Relaxed structures: Fm-3m LaN(100) on P-4m2 CdZnTe2(100) [zincblende (110)]

6 cells of LaN(100) on 3 of CdZnTe2(100), with [011] along [011]; the film is strained by +3.9% and −2.8% in the plane and −0.1% along its normal. The learned potential PET-MAD placed the film on the substrate, for up to three pairs of terminations. DFT then relaxed up to 6 Å on each side of the interface, with the rest of the substrate held and the rest of the film rigid, and the same atoms of each slab alone.

The interface (15 Cd, 54 La, 54 N, 30 Te and 15 Zn atoms), relaxed in r2SCAN+rVV10:
168
Lattice="4.4305 6.3806 0 -8.861 6.3806 0 0 0 57.6" pbc="T T F"
Te -0.002 1.645 6.971
Te -4.432 8.025 6.971
Te -0.002 8.025 6.971
Zn -2.219 2.778 7.76
Zn -6.649 9.159 7.76
Zn -2.218 9.159 7.76
Cd 0.002 0.088 9.315
Cd -4.429 6.468 9.315
Cd 0.001 6.468 9.315
Te -2.216 4.718 9.484
Te 2.215 4.718 9.484
Te -2.216 11.098 9.484
Te 0 1.727 11.639
Zn -2.215 3.19 11.639
Zn 2.215 3.19 11.639
Te -4.431 8.108 11.639
Te 0 8.108 11.639
Zn -2.215 9.571 11.639
Cd 0 0 13.855
Te -2.215 4.653 13.855
Te 2.215 4.653 13.855
Cd -4.43 6.381 13.855
Cd 0 6.381 13.855
Te -2.215 11.034 13.855
Te 0 1.727 16.07
Zn -2.215 3.19 16.07
Zn 2.215 3.19 16.07
Te -4.431 8.108 16.07
Te 0 8.108 16.07
Zn -2.215 9.571 16.07
Cd 0 0 18.285
Te -2.215 4.653 18.285
Te 2.215 4.653 18.285
Cd -4.43 6.381 18.285
Cd 0 6.381 18.285
Te -2.215 11.034 18.285
Te 0 1.727 20.5
Zn -2.215 3.19 20.5
Zn 2.215 3.19 20.5
Te -4.431 8.108 20.5
Te 0 8.108 20.5
Zn -2.215 9.571 20.5
Te 2.218 4.77 22.622
Te -2.235 4.655 22.678
Cd -4.427 6.425 22.73
Te -2.2 11.07 22.654
Cd 0.044 0.063 22.786
Cd -0.046 6.441 22.8
Zn -2.252 3.045 24.759
Zn -2.189 9.603 24.825
Zn 2.163 3.46 24.88
Te -4.483 8.268 24.882
Te 0.085 1.806 25.003
Te -0.068 8.035 25.126
Cd -4.389 6.049 26.468
Te -2.197 4.479 26.936
Te 2.336 4.965 27.009
Te -2.277 11.073 26.991
Cd 0.186 0.461 27.485
Cd -0.155 6.319 27.524
N 0.278 0.953 29.66
La 0.054 3.449 29.769
N -0.323 6.412 29.788
La -0.715 9.04 29.78
La -4.092 10.554 29.784
La -2.948 5.73 29.912
La 2.161 6.844 29.898
La -5.989 7.523 29.857
N -3.508 8.215 30.027
N -2.693 2.733 30.105
N -5.209 5.124 30.149
N -6.338 9.927 30.16
N -0.071 3.49 32.234
N -3.82 10.924 32.284
La 0.289 0.766 32.412
La -2.612 3.053 32.434
N -2.855 5.674 32.444
La -0.407 6.232 32.391
N 2.19 6.654 32.408
N -0.864 8.782 32.398
La 2.454 3.971 32.469
La -5.654 5.047 32.456
N -6.081 7.572 32.474
La -3.385 8.261 32.459
N 0.309 0.812 35.076
N -2.645 2.939 35.076
La -0.06 3.47 35.076
N 2.524 4.002 35.076
N -5.598 5.066 35.076
La -3.014 5.597 35.076
N -0.429 6.129 35.076
La 2.155 6.661 35.076
La -5.968 7.724 35.076
N -3.383 8.256 35.076
La -0.799 8.788 35.076
La -3.752 10.915 35.076
La 0.309 0.812 37.717
La -2.645 2.939 37.717
N -0.06 3.47 37.717
La 2.524 4.002 37.717
La -5.598 5.066 37.717
N -3.014 5.597 37.717
La -0.429 6.129 37.717
N 2.155 6.661 37.717
N -5.968 7.724 37.717
La -3.383 8.256 37.717
N -0.799 8.788 37.717
N -3.752 10.915 37.717
N 0.309 0.812 40.359
N -2.645 2.939 40.359
La -0.06 3.47 40.359
N 2.524 4.002 40.359
N -5.598 5.066 40.359
La -3.014 5.597 40.359
N -0.429 6.129 40.359
La 2.155 6.661 40.359
La -5.968 7.724 40.359
N -3.383 8.256 40.359
La -0.799 8.788 40.359
La -3.752 10.915 40.359
La 0.309 0.812 43
La -2.645 2.939 43
N -0.06 3.47 43
La 2.524 4.002 43
La -5.598 5.066 43
N -3.014 5.597 43
La -0.429 6.129 43
N 2.155 6.661 43
N -5.968 7.724 43
La -3.383 8.256 43
N -0.799 8.788 43
N -3.752 10.915 43
N 0.309 0.812 45.642
N -2.645 2.939 45.642
La -0.06 3.47 45.642
N 2.524 4.002 45.642
N -5.598 5.066 45.642
La -3.014 5.597 45.642
N -0.429 6.129 45.642
La 2.155 6.661 45.642
La -5.968 7.724 45.642
N -3.383 8.256 45.642
La -0.799 8.788 45.642
La -3.752 10.915 45.642
La 0.312 0.81 48.225
La -2.642 2.937 48.225
La 2.527 4 48.225
La -5.596 5.064 48.225
La -0.427 6.127 48.225
La -3.38 8.254 48.225
N -0.064 3.477 48.308
N -3.018 5.604 48.308
N 2.151 6.667 48.308
N -5.971 7.73 48.308
N -0.802 8.794 48.308
N -3.756 10.921 48.308
N 0.31 0.804 50.649
N -2.644 2.93 50.649
N 2.525 3.994 50.649
N -5.598 5.057 50.649
N -0.429 6.121 50.649
N -3.382 8.248 50.649
La -0.058 3.471 50.738
La -3.011 5.598 50.738
La 2.158 6.661 50.738
La -5.965 7.724 50.738
La -0.796 8.788 50.738
La -3.75 10.915 50.738

The strained slab of Fm-3m LaN(100) alone (54 La and 54 N atoms), relaxed in r2SCAN+rVV10:
108
Lattice="4.4305 6.3806 0 -8.861 6.3806 0 0 0 34.56" pbc="T T F"
La -0.038 3.562 6.793
La -2.992 5.688 6.793
La 2.177 6.751 6.793
La -5.946 7.815 6.793
La -0.777 8.878 6.793
La -3.73 11.005 6.793
N 0.238 0.634 6.943
N -2.716 2.761 6.943
N 2.453 3.824 6.943
N -5.669 4.888 6.943
N -0.5 5.951 6.943
N -3.454 8.078 6.943
La 0.308 0.846 9.34
La -2.646 2.973 9.34
N -0.058 3.506 9.256
La 2.523 4.037 9.34
La -5.6 5.1 9.34
N -3.012 5.633 9.256
La -0.431 6.164 9.34
N 2.157 6.696 9.256
N -5.965 7.76 9.256
La -3.385 8.29 9.34
N -0.796 8.823 9.256
N -3.75 10.95 9.256
N 0.303 0.826 12
N -2.65 2.953 12
La -0.066 3.485 12
N 2.518 4.017 12
N -5.604 5.08 12
La -3.02 5.612 12
N -0.435 6.143 12
La 2.149 6.675 12
La -5.973 7.739 12
N -3.389 8.27 12
La -0.804 8.802 12
La -3.758 10.929 12
La 0.303 0.826 14.641
La -2.65 2.953 14.641
N -0.066 3.485 14.641
La 2.518 4.017 14.641
La -5.604 5.08 14.641
N -3.02 5.612 14.641
La -0.435 6.143 14.641
N 2.149 6.675 14.641
N -5.973 7.739 14.641
La -3.389 8.27 14.641
N -0.804 8.802 14.641
N -3.758 10.929 14.641
N 0.303 0.826 17.283
N -2.65 2.953 17.283
La -0.066 3.485 17.283
N 2.518 4.017 17.283
N -5.604 5.08 17.283
La -3.02 5.612 17.283
N -0.435 6.143 17.283
La 2.149 6.675 17.283
La -5.973 7.739 17.283
N -3.389 8.27 17.283
La -0.804 8.802 17.283
La -3.758 10.929 17.283
La 0.303 0.826 19.924
La -2.65 2.953 19.924
N -0.066 3.485 19.924
La 2.518 4.017 19.924
La -5.604 5.08 19.924
N -3.02 5.612 19.924
La -0.435 6.143 19.924
N 2.149 6.675 19.924
N -5.973 7.739 19.924
La -3.389 8.27 19.924
N -0.804 8.802 19.924
N -3.758 10.929 19.924
N 0.303 0.826 22.566
N -2.65 2.953 22.566
La -0.066 3.485 22.566
N 2.518 4.017 22.566
N -5.604 5.08 22.566
La -3.02 5.612 22.566
N -0.435 6.143 22.566
La 2.149 6.675 22.566
La -5.973 7.739 22.566
N -3.389 8.27 22.566
La -0.804 8.802 22.566
La -3.758 10.929 22.566
La 0.306 0.825 25.149
La -2.648 2.951 25.149
La 2.521 4.015 25.149
La -5.601 5.078 25.149
La -0.432 6.142 25.149
La -3.386 8.269 25.149
N -0.07 3.491 25.231
N -3.023 5.618 25.231
N 2.146 6.681 25.231
N -5.977 7.745 25.231
N -0.808 8.808 25.231
N -3.762 10.935 25.231
N 0.304 0.818 27.573
N -2.65 2.945 27.573
N 2.519 4.008 27.573
N -5.603 5.072 27.573
N -0.435 6.135 27.573
N -3.388 8.262 27.573
La -0.063 3.485 27.661
La -3.017 5.612 27.661
La 2.152 6.675 27.661
La -5.971 7.739 27.661
La -0.802 8.802 27.661
La -3.755 10.929 27.661

The interface (15 Cd, 54 La, 54 N, 30 Te and 15 Zn atoms), relaxed in r2SCAN+rVV10:
168
Lattice="4.4305 6.3806 0 -8.861 6.3806 0 0 0 57.6" pbc="T T F"
Te -2.219 4.465 6.944
Te 2.211 4.465 6.944
Te -2.219 10.846 6.944
Cd -4.434 5.92 7.663
Cd -0.004 5.92 7.663
Cd -4.434 12.3 7.663
Zn -2.218 3.23 9.249
Zn 2.213 3.23 9.249
Zn -2.218 9.61 9.249
Te -0.003 1.747 9.309
Te -4.434 8.128 9.309
Te -0.003 8.128 9.309
Cd 0 0 11.513
Te -2.215 4.653 11.513
Te 2.215 4.653 11.513
Cd -4.43 6.381 11.513
Cd 0 6.381 11.513
Te -2.215 11.034 11.513
Te 0 1.727 13.728
Zn -2.215 3.19 13.728
Zn 2.215 3.19 13.728
Te -4.431 8.108 13.728
Te 0 8.108 13.728
Zn -2.215 9.571 13.728
Cd 0 0 15.943
Te -2.215 4.653 15.943
Te 2.215 4.653 15.943
Cd -4.43 6.381 15.943
Cd 0 6.381 15.943
Te -2.215 11.034 15.943
Te 0 1.727 18.159
Zn -2.215 3.19 18.159
Zn 2.215 3.19 18.159
Te -4.431 8.108 18.159
Te 0 8.108 18.159
Zn -2.215 9.571 18.159
Cd 0 0 20.374
Te -2.215 4.653 20.374
Te 2.215 4.653 20.374
Cd -4.43 6.381 20.374
Cd 0 6.381 20.374
Te -2.215 11.034 20.374
Zn -2.227 3.171 22.55
Te -4.446 8.142 22.537
Zn -2.204 9.554 22.549
Te 0.001 1.731 22.592
Te 0.005 8.076 22.586
Zn 2.209 3.232 22.665
Te -2.299 4.758 24.668
Cd 0.09 6.21 24.694
Te -2.247 11.063 24.725
Cd 4.334 6.374 24.792
Cd -4.542 6.522 24.802
Te 2.264 4.524 25.035
Zn -2.223 2.873 26.425
Zn -2.229 9.087 26.388
Te 0.05 7.939 26.914
Te 0 1.73 27.011
Te -4.409 7.941 27.166
Zn 2.128 3.464 27.654
N 2.131 3.927 29.507
La 1.893 6.508 29.8
La -0.528 3.423 29.897
La -3.461 5.386 29.893
La -6.654 7.143 29.85
La -4.162 10.489 29.913
La -1.252 8.426 29.97
N -2.848 2.836 30.084
N -6.105 4.802 30.07
N -0.97 5.766 30.109
N -0.088 0.156 30.166
N -3.515 8.003 30.235
N 1.731 6.341 32.283
N -6.483 7.458 32.299
La -0.162 0.512 32.498
La -3.064 2.7 32.466
N -0.404 3.258 32.458
La 2.076 3.712 32.458
La -6.047 4.722 32.501
N -3.532 5.289 32.451
La -0.836 5.893 32.493
La -3.899 7.917 32.512
N -1.129 8.526 32.478
N -4.272 10.538 32.5
N -0.123 0.516 35.135
N -3.077 2.643 35.135
La -0.492 3.174 35.135
N 2.092 3.706 35.135
N -6.03 4.769 35.135
La -3.446 5.301 35.135
N -0.862 5.833 35.135
La 1.723 6.365 35.135
La -6.4 7.428 35.135
N -3.815 7.96 35.135
La -1.231 8.492 35.135
La -4.184 10.618 35.135
La -0.123 0.516 37.777
La -3.077 2.643 37.777
N -0.492 3.174 37.777
La 2.092 3.706 37.777
La -6.03 4.769 37.777
N -3.446 5.301 37.777
La -0.862 5.833 37.777
N 1.723 6.365 37.777
N -6.4 7.428 37.777
La -3.815 7.96 37.777
N -1.231 8.492 37.777
N -4.184 10.618 37.777
N -0.123 0.516 40.418
N -3.077 2.643 40.418
La -0.492 3.174 40.418
N 2.092 3.706 40.418
N -6.03 4.769 40.418
La -3.446 5.301 40.418
N -0.862 5.833 40.418
La 1.723 6.365 40.418
La -6.4 7.428 40.418
N -3.815 7.96 40.418
La -1.231 8.492 40.418
La -4.184 10.618 40.418
La -0.123 0.516 43.06
La -3.077 2.643 43.06
N -0.492 3.174 43.06
La 2.092 3.706 43.06
La -6.03 4.769 43.06
N -3.446 5.301 43.06
La -0.862 5.833 43.06
N 1.723 6.365 43.06
N -6.4 7.428 43.06
La -3.815 7.96 43.06
N -1.231 8.492 43.06
N -4.184 10.618 43.06
N -0.123 0.516 45.701
N -3.077 2.643 45.701
La -0.492 3.174 45.701
N 2.092 3.706 45.701
N -6.03 4.769 45.701
La -3.446 5.301 45.701
N -0.862 5.833 45.701
La 1.723 6.365 45.701
La -6.4 7.428 45.701
N -3.815 7.96 45.701
La -1.231 8.492 45.701
La -4.184 10.618 45.701
La -0.12 0.514 48.285
La -3.074 2.641 48.285
La 2.095 3.704 48.285
La -6.028 4.768 48.285
La -0.859 5.831 48.285
La -3.812 7.958 48.285
N -0.496 3.18 48.367
N -3.45 5.307 48.367
N 1.719 6.371 48.367
N -6.403 7.434 48.367
N -1.234 8.498 48.367
N -4.188 10.624 48.367
N -0.122 0.507 50.709
N -3.076 2.634 50.709
N 2.093 3.698 50.709
N -6.03 4.761 50.709
N -0.861 5.825 50.709
N -3.814 7.952 50.709
La -0.49 3.174 50.797
La -3.443 5.301 50.797
La 1.726 6.365 50.797
La -6.397 7.428 50.797
La -1.228 8.492 50.797
La -4.182 10.618 50.797
